Relaxed structures: Fm-3m Pt(111) on R-3 MgPSe3(0001)

16 cells of Pt(111) on 3 of MgPSe3(0001), with [01-1] along [10-10]; the film is strained by −0.5% and −0.5% in the plane and +0.9% along its normal. The learned potential PET-MAD placed the film on the substrate, for up to three pairs of terminations. DFT then relaxed up to 6 Å on each side of the interface, with the rest of the substrate held and the rest of the film rigid, and the same atoms of each slab alone.

The interface (Mg18P18Pt96Se54), relaxed in r2SCAN+rVV10:
186
Lattice="0 11.0709 0 -9.5877 -5.5354 0 0 0 44.8" pbc="T T F"
Se -8.503 -3.698 7.112
Se -5.344 -1.861 7.113
Se -8.533 0.018 7.113
Se -2.141 0.018 7.113
Se -5.307 1.837 7.112
Se -8.54 3.675 7.113
Se -2.148 3.675 7.113
Se -5.337 5.553 7.113
Se -2.111 7.373 7.112
P -6.393 -3.691 7.715
P -3.197 1.844 7.715
P -0.001 7.38 7.715
Mg -3.2 -1.844 8.819
Mg -6.395 0.001 8.837
Mg -0.004 0.001 8.837
Mg -6.395 3.691 8.819
Mg -0.004 3.691 8.819
Mg -3.2 5.537 8.837
P -6.393 -3.688 9.929
P -3.197 1.847 9.929
P -0.001 7.382 9.929
Se -7.456 -1.867 10.534
Se -4.244 0.017 10.534
Se -7.48 1.856 10.537
Se -1.088 1.856 10.537
Se -4.26 3.669 10.534
Se -7.44 5.552 10.534
Se -1.048 5.552 10.534
Se -4.284 7.391 10.537
Se -1.065 9.204 10.534
Se -8.553 -3.698 13.821
Se -5.318 -1.815 13.821
Se -8.501 -0.022 13.821
Se -2.109 -0.022 13.821
Se -5.357 1.837 13.821
Se -8.514 3.72 13.821
Se -2.122 3.72 13.821
Se -5.305 5.513 13.821
Se -2.161 7.373 13.821
P -6.392 0 14.425
P 0 0 14.425
P -3.196 5.535 14.425
Mg -6.392 -3.69 15.508
Mg -3.196 1.845 15.508
Mg 0 7.381 15.508
Mg -3.196 -1.845 15.558
Mg -6.392 3.69 15.558
Mg 0 3.69 15.558
P -6.392 0 16.641
P 0 0 16.641
P -3.196 5.535 16.641
Se -7.427 -1.837 17.244
Se -4.283 0.022 17.244
Se -7.465 1.815 17.244
Se -1.073 1.815 17.244
Se -4.231 3.698 17.244
Se -7.479 5.558 17.244
Se -1.087 5.558 17.244
Se -4.269 7.351 17.244
Se -1.035 9.234 17.244
Se -8.453 -0.068 20.237
Se -8.447 -3.737 20.402
Se -5.226 1.932 20.433
Se -2.024 3.598 20.414
Se -8.305 3.697 20.442
Se -5.234 5.487 20.52
Se -5.09 -1.879 20.591
Se -2.065 7.45 20.588
Se -2.026 -0.053 20.803
P -9.484 -1.884 20.989
P -6.265 3.685 21.439
P -3.074 9.191 21.536
Mg -6.357 0.056 21.865
Mg -9.354 1.786 21.883
Mg -3.078 5.488 22.015
Mg -6.294 7.348 22.023
Mg -3.263 1.811 22.158
Mg -9.367 5.361 22.155
P -0.004 3.441 23.158
Se -7.403 -1.751 23.634
Se -0.793 5.504 23.647
Se -7.265 1.898 23.794
Se -3.789 3.752 23.849
Se -4.585 -0.023 23.858
Se -7.395 5.827 23.85
Se -0.68 8.815 23.859
P -3.018 9.262 24.028
Se -4.159 7.275 24.174
Se -1.294 1.125 24.587
P -6.114 3.87 24.779
Pt -7.622 -1.56 26.045
Pt -7.67 1.177 26.098
Pt -0.482 5.387 26.051
Pt -7.66 -4.363 26.188
Pt -5.222 -0.171 26.217
Pt -0.438 2.63 26.216
Pt -2.886 3.948 26.192
Pt -0.474 8.159 26.213
Pt -5.285 -2.978 26.287
Pt -2.882 -1.599 26.338
Pt -2.874 6.702 26.288
Pt -0.444 -0.191 26.46
Pt -2.869 1.207 26.454
Pt -5.278 2.534 26.476
Pt -7.68 3.92 26.484
Pt -5.285 5.301 26.45
Pt -8.468 -0.246 28.338
Pt -8.426 -3.001 28.459
Pt -6.062 -1.628 28.487
Pt -1.286 3.949 28.461
Pt -1.282 6.686 28.483
Pt -6.095 1.099 28.629
Pt -8.49 2.482 28.628
Pt -3.667 -0.229 28.677
Pt -1.242 1.202 28.717
Pt -3.657 2.537 28.699
Pt -8.463 5.315 28.702
Pt -3.66 5.302 28.668
Pt -6.067 6.694 28.674
Pt -3.669 8.07 28.669
Pt -1.267 9.457 28.675
Pt -6.074 3.9 28.775
Pt -9.27 -1.65 30.774
Pt -6.913 -0.303 30.837
Pt -9.282 1.064 30.834
Pt -9.26 -4.385 30.93
Pt -6.892 -3.003 30.877
Pt -4.504 -1.653 30.908
Pt -4.497 1.111 30.935
Pt -6.904 2.45 30.934
Pt -2.059 2.528 30.929
Pt -9.267 3.863 30.934
Pt -4.459 3.885 30.948
Pt -6.883 5.285 30.949
Pt -2.045 5.268 30.872
Pt -4.476 6.651 30.943
Pt -2.067 8.01 30.907
Pt -2.085 -0.276 30.951
Pt -7.694 -1.689 33.178
Pt -5.297 -0.305 33.178
Pt -7.694 1.079 33.178
Pt -2.9 1.079 33.178
Pt -5.297 2.463 33.178
Pt -0.503 2.463 33.178
Pt -7.694 3.847 33.178
Pt -2.9 3.847 33.178
Pt -5.297 5.231 33.178
Pt -0.503 5.231 33.178
Pt -7.694 6.615 33.178
Pt -2.9 6.615 33.178
Pt -5.297 7.998 33.178
Pt -0.503 7.998 33.178
Pt -2.9 9.382 33.178
Pt -0.503 10.766 33.178
Pt -8.493 -3.071 35.447
Pt -6.096 -1.687 35.447
Pt -8.493 -0.303 35.447
Pt -3.699 -0.303 35.447
Pt -6.096 1.081 35.447
Pt -1.302 1.081 35.447
Pt -8.493 2.465 35.447
Pt -3.699 2.465 35.447
Pt -6.096 3.849 35.447
Pt -1.302 3.849 35.447
Pt -8.493 5.232 35.447
Pt -3.699 5.232 35.447
Pt -6.096 6.616 35.447
Pt -1.302 6.616 35.447
Pt -3.699 8 35.447
Pt -1.302 9.384 35.447
Pt -9.294 -4.452 37.755
Pt -6.898 -3.068 37.755
Pt -9.294 -1.684 37.755
Pt -4.501 -1.684 37.755
Pt -6.898 -0.3 37.755
Pt -2.104 -0.3 37.755
Pt -9.294 1.084 37.755
Pt -4.501 1.084 37.755
Pt -6.898 2.468 37.755
Pt -2.104 2.468 37.755
Pt -9.294 3.851 37.755
Pt -4.501 3.851 37.755
Pt -6.898 5.235 37.755
Pt -2.104 5.235 37.755
Pt -4.501 6.619 37.755
Pt -2.104 8.003 37.755

The strained slab of Fm-3m Pt(111) alone (Pt96), relaxed in r2SCAN+rVV10:
96
Lattice="0 11.0709 0 -9.5877 -5.5354 0 0 0 25.6" pbc="T T F"
Pt -7.499 -4.284 7.098
Pt -5.102 -2.9 7.098
Pt -7.499 -1.516 7.098
Pt -2.705 -1.516 7.098
Pt -5.102 -0.132 7.098
Pt -0.308 -0.132 7.098
Pt -7.499 1.252 7.098
Pt -2.705 1.252 7.098
Pt -5.102 2.635 7.098
Pt -0.308 2.636 7.098
Pt -7.499 4.019 7.098
Pt -2.705 4.019 7.098
Pt -5.102 5.403 7.098
Pt -0.308 5.403 7.098
Pt -2.705 6.787 7.098
Pt -0.308 8.171 7.098
Pt -8.324 -2.953 9.405
Pt -5.927 -1.569 9.405
Pt -8.324 -0.185 9.405
Pt -3.53 -0.185 9.405
Pt -5.927 1.199 9.405
Pt -1.134 1.199 9.405
Pt -8.324 2.583 9.405
Pt -3.53 2.583 9.405
Pt -5.927 3.967 9.405
Pt -1.134 3.967 9.405
Pt -8.324 5.35 9.405
Pt -3.53 5.351 9.405
Pt -5.927 6.734 9.405
Pt -1.134 6.734 9.405
Pt -3.53 8.118 9.405
Pt -1.134 9.502 9.405
Pt -9.166 -4.415 11.675
Pt -6.769 -3.031 11.675
Pt -9.166 -1.648 11.675
Pt -4.372 -1.648 11.675
Pt -6.769 -0.264 11.675
Pt -1.975 -0.264 11.675
Pt -9.166 1.12 11.675
Pt -4.372 1.12 11.675
Pt -6.769 2.504 11.675
Pt -1.975 2.504 11.675
Pt -9.166 3.888 11.675
Pt -4.372 3.888 11.675
Pt -6.769 5.272 11.675
Pt -1.975 5.272 11.675
Pt -4.372 6.656 11.675
Pt -1.975 8.04 11.675
Pt -7.581 -1.672 13.934
Pt -5.184 -0.288 13.934
Pt -7.581 1.095 13.934
Pt -2.787 1.095 13.934
Pt -5.184 2.479 13.934
Pt -0.39 2.479 13.934
Pt -7.581 3.863 13.934
Pt -2.787 3.863 13.934
Pt -5.184 5.247 13.934
Pt -0.39 5.247 13.934
Pt -7.581 6.631 13.934
Pt -2.787 6.631 13.934
Pt -5.184 8.015 13.934
Pt -0.39 8.015 13.934
Pt -2.787 9.399 13.934
Pt -0.39 10.782 13.934
Pt -8.38 -3.054 16.203
Pt -5.983 -1.671 16.203
Pt -8.38 -0.287 16.203
Pt -3.586 -0.287 16.203
Pt -5.983 1.097 16.203
Pt -1.189 1.097 16.203
Pt -8.38 2.481 16.203
Pt -3.586 2.481 16.203
Pt -5.983 3.865 16.203
Pt -1.189 3.865 16.203
Pt -8.38 5.249 16.203
Pt -3.586 5.249 16.203
Pt -5.983 6.633 16.203
Pt -1.189 6.633 16.203
Pt -3.586 8.016 16.203
Pt -1.189 9.4 16.203
Pt -9.181 -4.436 18.512
Pt -6.784 -3.052 18.512
Pt -9.181 -1.668 18.512
Pt -4.387 -1.668 18.512
Pt -6.784 -0.284 18.512
Pt -1.99 -0.284 18.512
Pt -9.181 1.1 18.512
Pt -4.387 1.1 18.512
Pt -6.784 2.484 18.512
Pt -1.99 2.484 18.512
Pt -9.181 3.868 18.512
Pt -4.387 3.868 18.512
Pt -6.784 5.252 18.512
Pt -1.99 5.252 18.512
Pt -4.387 6.635 18.512
Pt -1.99 8.019 18.512
